Relaxed structures: P-1 Te3SeO8(001) on I41/amd CaCrO4(100)

3 cells of Te3SeO8(001) on 2 of CaCrO4(100), with [2-10] along [01-1]; the film is strained by −0.1% and −3.2% in the plane and +1.6% along its normal. The learned potential PET-MAD placed the film on the substrate, for up to three pairs of terminations. DFT then relaxed up to 6 Å on each side of the interface, with the rest of the substrate held and the rest of the film rigid, and the same atoms of each slab alone.

The interface (20 Ca, 20 Cr, 176 O, 12 Se and 36 Te atoms), relaxed in r2SCAN+rVV10:
264
Lattice="6.2562 7.2173 0 -6.2562 7.2173 0 0 0 53.76" pbc="T T F"
O 2.572 3.602 7.099
O -4.134 7.202 7.098
O 2.122 7.202 7.098
O 2.572 10.819 7.099
O 0.521 2.297 8.276
Cr 1.538 3.597 8.329
O 0.517 4.896 8.285
O -2.079 5.907 8.289
O 4.177 5.907 8.289
Cr -3.1 7.206 8.328
Cr 3.156 7.206 8.328
O -2.082 8.507 8.272
O 4.175 8.507 8.272
O 0.521 9.514 8.276
Cr 1.538 10.815 8.329
O 0.517 12.114 8.285
Ca -1.618 3.598 8.448
Ca -6.203 7.207 8.448
Ca 0.053 7.207 8.448
Ca -1.618 10.815 8.448
O 2.506 3.593 9.668
O -4.069 7.212 9.668
O 2.188 7.213 9.668
O 2.506 10.811 9.668
O -1.007 3.6 10.677
O -0.552 7.22 10.677
O 5.704 7.22 10.677
O -1.007 10.817 10.677
O 0.99 2.306 11.987
Cr -0.006 3.605 11.977
Ca 3.116 3.607 11.955
O 0.987 4.907 11.976
O -2.548 5.914 11.976
O 3.708 5.914 11.976
Ca -4.678 7.215 11.953
Cr -1.556 7.216 11.976
Ca 1.578 7.215 11.953
Cr 4.701 7.216 11.976
O -2.554 8.514 11.98
O 3.702 8.514 11.98
O 0.99 9.524 11.987
Cr -0.006 10.822 11.977
Ca 3.116 10.824 11.955
O 0.988 12.124 11.976
O -1.01 3.609 13.27
O -0.554 7.217 13.27
O 5.702 7.217 13.27
O -1.01 10.826 13.27
O 2.574 3.609 14.26
O -4.138 7.217 14.26
O 2.119 7.217 14.26
O 2.573 10.826 14.26
Ca 0 0 15.569
O 0.554 2.299 15.569
Ca -1.564 3.609 15.569
Cr 1.564 3.609 15.569
O 0.554 4.918 15.569
O -2.119 5.908 15.569
O 4.138 5.908 15.569
Cr -3.128 7.217 15.569
Ca 0 7.217 15.569
Cr 3.128 7.217 15.569
O -2.119 8.527 15.569
O 4.138 8.527 15.569
O 0.554 9.516 15.569
Ca -1.564 10.826 15.569
Cr 1.564 10.826 15.569
O 0.555 12.135 15.569
O 2.574 3.609 16.878
O -4.138 7.217 16.878
O 2.119 7.217 16.878
O 2.573 10.826 16.878
O -1.01 3.609 17.868
O -0.554 7.217 17.868
O 5.702 7.217 17.868
O -1.01 10.826 17.868
O 1.001 9.531 19.144
Cr 0.005 10.829 19.149
O 0.996 12.132 19.149
O 0.995 2.311 19.151
Ca -3.123 3.612 19.179
Cr -0.005 3.607 19.165
Ca 3.118 3.615 19.172
O 0.989 4.911 19.166
O -2.55 5.924 19.178
O 3.703 5.922 19.179
Ca -4.685 7.224 19.194
Cr -1.558 7.228 19.165
Ca 1.569 7.22 19.165
Cr 4.705 7.222 19.172
O -2.56 8.524 19.15
O 3.708 8.523 19.159
O -1.004 10.823 20.443
O -0.999 3.596 20.47
O 5.7 7.23 20.475
O -0.56 7.251 20.466
O 2.129 7.326 21.436
O 2.524 3.576 21.458
O -4.096 7.236 21.491
O 2.53 10.852 21.455
Ca -1.626 10.875 22.626
O 4.093 5.929 22.716
Ca 0.031 7.295 22.743
Cr 3.124 7.253 22.741
Ca -1.562 3.606 22.769
Cr 1.547 3.639 22.789
O 0.559 4.954 22.753
O -2.032 5.949 22.791
Ca -6.204 7.214 22.817
Cr -3.081 7.231 22.788
O 4.176 8.524 22.831
O -2.099 8.564 22.842
O 0.513 9.573 22.805
Cr 1.536 10.865 22.766
O 0.503 12.152 22.788
O 0.535 2.335 22.888
O 2.564 3.685 24.042
O 2.12 7.24 24.016
O 2.538 10.885 24.032
O -4.04 7.17 24.073
O -0.433 13.911 25.189
O -0.78 3.847 25.271
O -0.479 8.348 25.464
Se -1.486 9.716 25.674
Se -1.686 5.174 25.766
Se 4.602 7.639 25.842
O -2.89 9 26.37
O 3.495 6.453 26.471
O -3.012 4.373 26.582
Te 0.92 2.722 26.907
O 1.909 4.326 26.948
Te 0.973 7.44 26.883
O 2.005 9.052 26.905
Te 0.967 12.356 26.878
O -4.361 6.776 26.988
O -0.855 10.543 27.001
O -0.882 5.784 27.132
O 5.307 8.246 27.279
Te -3.032 7.711 28.14
Te 3.182 10.112 28.141
Te 3.231 5.252 28.17
O -0.272 12.925 28.248
O -0.263 3.318 28.3
O -0.205 8.094 28.284
O -4.461 8.994 28.398
O 1.666 11.304 28.404
O 1.812 6.523 28.464
O -2.268 4.317 29.593
Te -0.397 4.803 29.599
O 4.027 6.671 29.606
Te 5.87 7.188 29.569
O -2.232 9.099 29.571
Te -0.37 9.579 29.568
O -3.966 6.832 29.739
O 2.266 9.237 29.748
O 2.244 4.417 29.776
O 0.134 3.554 30.951
O 0.134 8.365 30.951
O 0.134 13.177 30.951
Te 2.738 3.203 31.146
Te -3.518 5.609 31.146
Te 2.738 8.015 31.146
O -1.643 6.063 31.183
O 4.613 8.469 31.183
O -1.643 10.875 31.183
O 0.559 1.5 32.372
O 0.559 6.311 32.372
O 0.559 11.123 32.372
O 2.636 4.709 32.45
O -3.62 7.114 32.45
O 2.636 9.52 32.45
Te -0.841 2.812 32.588
Te -0.841 7.624 32.588
Te -0.841 12.435 32.588
O -2.801 4.614 33.565
O 3.455 7.02 33.565
O -2.801 9.426 33.565
O 0.339 3.838 33.827
O 0.339 8.649 33.827
O 0.339 13.461 33.827
Te 1.509 5.353 33.86
Te -4.747 7.759 33.86
Te 1.509 10.165 33.86
O -1.101 1.686 34.44
O -1.1 6.498 34.44
O -1.101 11.309 34.44
Se -2.32 5.404 35.005
Se 3.936 7.81 35.005
Se -2.32 10.215 35.005
O 2.648 4.085 35.264
O -3.608 6.49 35.264
O 2.648 8.896 35.264
O 1.426 1.768 36.791
O 1.426 6.58 36.791
O 1.426 11.392 36.791
Se 0.122 2.833 37.05
Se 0.122 7.644 37.05
Se 0.122 12.456 37.05
O -1.086 1.726 37.614
O -1.086 6.537 37.614
O -1.086 11.349 37.614
O -2.518 4.38 38.239
Te 2.539 5.293 38.199
O 3.738 6.785 38.239
Te -3.717 7.699 38.199
O -2.518 9.191 38.239
Te 2.539 10.104 38.199
O 0.604 3.624 38.488
O 0.604 8.436 38.488
O 0.605 13.247 38.488
Te -1.36 5.43 39.477
Te 4.896 7.836 39.477
Te -1.36 10.241 39.477
O 1.421 5.957 39.609
O -4.835 8.362 39.609
O 1.421 10.768 39.609
O 3.482 4.322 39.684
O -2.774 6.727 39.684
O 3.482 9.133 39.684
O -0.562 2.196 40.882
Te 1.314 2.641 40.925
O -0.562 7.007 40.882
Te 1.314 7.453 40.925
O -0.562 11.819 40.882
Te 1.314 12.264 40.925
O -2.337 4.687 41.111
O 3.92 7.093 41.111
O -2.337 9.499 41.111
O 1.792 6.239 42.324
O -4.464 8.644 42.324
O 1.792 11.05 42.324
Te -1.818 3.438 42.485
O 0.043 3.929 42.5
Te 4.438 5.844 42.485
Te -1.818 8.25 42.485
O 0.042 8.74 42.5
O 0.042 13.552 42.5
O 2.294 4.146 43.68
O -3.962 6.551 43.68
O 2.294 8.957 43.68
O -1.962 4.933 43.797
O 4.294 7.339 43.797
O -1.962 9.744 43.797
Te 0.841 5.383 43.945
Te -5.415 7.789 43.945
Te 0.842 10.194 43.945
O -1.175 2.428 44.946
O -1.175 7.239 44.946
O -1.175 12.051 44.946
Te -3.1 5.55 45.228
O 2.032 6.42 45.201
Te 3.156 7.956 45.228
O -4.224 8.825 45.201
Te -3.1 10.361 45.228
O 2.032 11.231 45.201
O 0.659 4.186 45.767
O -5.597 6.592 45.767
O 0.659 8.998 45.767
Se -0.648 3.222 46.348
Se -0.648 8.034 46.348
Se -0.648 12.845 46.348
O -1.836 4.397 46.631
O 4.42 6.803 46.631
O -1.836 9.209 46.631

The strained slab of P-1 Te3SeO8(001) alone (96 O, 12 Se and 36 Te atoms), relaxed in r2SCAN+rVV10:
144
Lattice="6.2562 7.2173 0 -6.2562 7.2173 0 0 0 34.56" pbc="T T F"
O -0.416 3.832 6.724
O -0.416 8.644 6.724
O -0.416 13.456 6.725
Se -1.585 5.041 6.969
Se 4.671 7.447 6.969
Se -1.585 9.853 6.969
O -2.908 4.119 7.564
O 3.347 6.525 7.564
O -2.909 8.931 7.564
Te 0.856 2.719 8.108
Te 0.856 7.531 8.108
Te 0.856 12.342 8.108
O 1.951 4.273 8.151
O -4.305 6.678 8.151
O 1.951 9.084 8.15
O -1.053 5.847 8.364
O 5.203 8.253 8.364
O -1.053 10.659 8.364
Te 3.162 5.291 9.373
Te -3.095 7.697 9.373
Te 3.162 10.102 9.373
O -0.277 3.323 9.535
O -0.277 8.134 9.535
O -0.277 12.946 9.535
O 1.737 6.542 9.645
O -4.519 8.947 9.646
O 1.737 11.353 9.646
Te -0.428 4.806 10.845
Te 5.828 7.211 10.845
Te -0.428 9.617 10.845
O -2.274 4.302 10.861
O 3.982 6.708 10.861
O -2.274 9.114 10.861
O 2.247 4.418 10.987
O -4.01 6.824 10.987
O 2.246 9.23 10.987
O 0.116 3.569 12.197
O 0.116 8.38 12.197
O 0.116 13.192 12.197
Te 2.72 3.218 12.392
Te -3.537 5.624 12.392
O -1.661 6.078 12.43
Te 2.72 8.03 12.392
O 4.595 8.484 12.43
O -1.661 10.889 12.43
O 0.54 1.514 13.618
O 0.54 6.326 13.618
O 0.54 11.138 13.618
O 2.617 4.723 13.696
O -3.639 7.129 13.696
O 2.617 9.535 13.696
Te -0.86 2.827 13.835
Te -0.86 7.639 13.835
Te -0.86 12.45 13.835
O -2.82 4.629 14.811
O 3.436 7.035 14.811
O -2.82 9.44 14.811
O 0.32 3.852 15.073
Te 1.491 5.368 15.106
Te -4.766 7.774 15.106
O 0.32 8.664 15.073
Te 1.491 10.18 15.106
O 0.32 13.476 15.073
O -1.119 1.701 15.686
O -1.119 6.513 15.686
O -1.119 11.324 15.686
Se -2.339 5.419 16.252
Se 3.917 7.825 16.252
Se -2.339 10.23 16.252
O 2.63 4.1 16.51
O -3.627 6.505 16.51
O 2.629 8.911 16.51
O 1.407 1.783 18.037
O 1.407 6.595 18.037
O 1.407 11.406 18.037
Se 0.103 2.848 18.296
Se 0.103 7.659 18.296
Se 0.103 12.471 18.296
O -1.104 1.741 18.86
O -1.105 6.552 18.86
O -1.104 11.364 18.86
Te 2.52 5.308 19.445
Te -3.736 7.714 19.445
Te 2.52 10.119 19.445
O -2.537 4.395 19.485
O 3.72 6.8 19.485
O -2.537 9.206 19.485
O 0.586 3.639 19.734
O 0.586 8.451 19.734
O 0.586 13.262 19.734
Te -1.379 5.445 20.724
Te 4.877 7.85 20.724
Te -1.379 10.256 20.724
O 3.463 4.337 20.931
O 1.403 5.971 20.855
O -2.793 6.742 20.931
O -4.854 8.377 20.855
O 3.463 9.148 20.931
O 1.403 10.783 20.855
O -0.581 2.21 22.129
O -0.581 7.022 22.129
O -0.58 11.833 22.129
Te 1.296 2.656 22.171
Te 1.296 7.467 22.171
Te 1.296 12.279 22.171
O -2.355 4.702 22.358
O 3.901 7.108 22.358
O -2.355 9.514 22.358
O 1.773 6.253 23.57
O -4.483 8.659 23.57
O 1.773 11.065 23.57
Te -1.837 3.453 23.731
O 0.024 3.944 23.746
Te 4.419 5.859 23.731
Te -1.837 8.265 23.731
O 0.024 8.755 23.746
O 0.024 13.567 23.746
O 2.275 4.16 24.927
O -3.981 6.566 24.927
O 2.275 8.972 24.927
O -1.981 4.948 25.043
O 4.275 7.354 25.043
O -1.981 9.759 25.043
Te 0.823 5.398 25.192
Te -5.433 7.804 25.192
Te 0.823 10.209 25.192
O -1.194 2.443 26.192
O -1.194 7.254 26.192
O -1.194 12.066 26.192
O 2.013 6.434 26.447
O -4.243 8.84 26.447
O 2.013 11.246 26.447
Te -3.119 5.565 26.474
Te 3.137 7.971 26.474
Te -3.119 10.376 26.474
O 0.641 4.201 27.013
O -5.615 6.607 27.013
O 0.641 9.013 27.013
Se -0.666 3.237 27.595
Se -0.666 8.049 27.595
Se -0.666 12.86 27.595
O -1.855 4.412 27.877
O 4.401 6.818 27.877
O -1.855 9.224 27.877
